Relaxed crystal structures

ThTe2Br2 (C2/m), relaxed in rev-vdW-DF2:
{"group": "C2/m", "cell": {"a": 7.216, "b": 14.154, "c": 7.26, "beta": 112.8}, "sites": [["Th", "4g", 0, 0.1468, 0], ["Te", "4i", 0.1353, 0, 0.3697], ["Te", "4i", 0.3705, 0, 0.1317], ["Br", "8j", 0.2175, 0.2138, 0.7462]]}

NbSe2Br2 (C2/m), relaxed in rev-vdW-DF2:
{"group": "C2/m", "cell": {"a": 6.651, "b": 11.717, "c": 7.087, "beta": 111.66}, "sites": [["Nb", "4g", 0, 0.1261, 0], ["Se", "4i", 0.1436, 0, 0.3334], ["Se", "4i", 0.3515, 0, 0.1335], ["Br", "8j", 0.2213, 0.2085, 0.767]]}

Nb2CBr2 (P-3m1), relaxed in rev-vdW-DF2:
{"group": "P-3m1", "cell": {"a": 3.433, "c": 9.088}, "sites": [["C", "1a", 0, 0, 0], ["Nb", "2d", "1/3", "2/3", 0.1097], ["Br", "2d", "2/3", "1/3", 0.3233]]}

Zr2NBr2 (P-3m1), relaxed in rev-vdW-DF2:
{"group": "P-3m1", "cell": {"a": 3.485, "c": 9.301}, "sites": [["N", "1a", 0, 0, 0], ["Zr", "2d", "1/3", "2/3", 0.1187], ["Br", "2d", "2/3", "1/3", 0.3267]]}

MoN2Br2 (C2/m), relaxed in rev-vdW-DF2:
{"group": "C2/m", "cell": {"a": 12.654, "b": 5.073, "c": 6.901, "beta": 106.54}, "sites": [["Mo", "4i", -0.0006, 0, 0.2096], ["N", "8j", -0.0006, 0.3858, 0.2133], ["Br", "4i", 0.1732, 0, 0.0924], ["Br", "4i", 0.1431, 0, 0.5736]]}

OsN2Br2 (Immm), relaxed in rev-vdW-DF2:
{"group": "Immm", "cell": {"a": 3.815, "b": 4.972, "c": 10.921}, "sites": [["Os", "2a", 0, 0, 0], ["N", "4g", 0, 0.385, 0], ["Br", "4j", 0.5, 0, 0.1551]]}

MoO2Br2 (Fmm2), relaxed in rev-vdW-DF2:
{"group": "Fmm2", "cell": {"a": 15.049, "b": 5.469, "c": 5.497}, "sites": [["Mo", "4a", 0, 0, 0], ["O", "8c", 0, 0.2472, 0.2024], ["Br", "8d", 0.1611, 0, 0.9143]]}

ThN2Br2 (Immm), relaxed in rev-vdW-DF2:
{"group": "Immm", "cell": {"a": 4.431, "b": 4.72, "c": 11.952}, "sites": [["Th", "2a", 0, 0, 0], ["N", "4f", 0.141, 0.5, 0], ["Br", "4j", 0.5, 0, 0.1679]]}

OsN2Br2 (Fmm2), relaxed in rev-vdW-DF2:
{"group": "Fmm2", "cell": {"a": 14.68, "b": 5.447, "c": 5.533}, "sites": [["Os", "4a", 0, 0, 0], ["N", "8c", 0, 0.2524, 0.1872], ["Br", "8d", 0.1637, 0, 0.892]]}

MoN2Br2 (C2/m), relaxed in r2SCAN:
{"group": "C2/m", "cell": {"a": 13.603, "b": 5.063, "c": 6.889, "beta": 105.73}, "sites": [["Mo", "4i", -0.0002, 0, 0.2067], ["N", "8j", -0.0002, 0.3867, 0.2107], ["Br", "4i", 0.1616, 0, 0.0874], ["Br", "4i", 0.1319, 0, 0.5703]]}
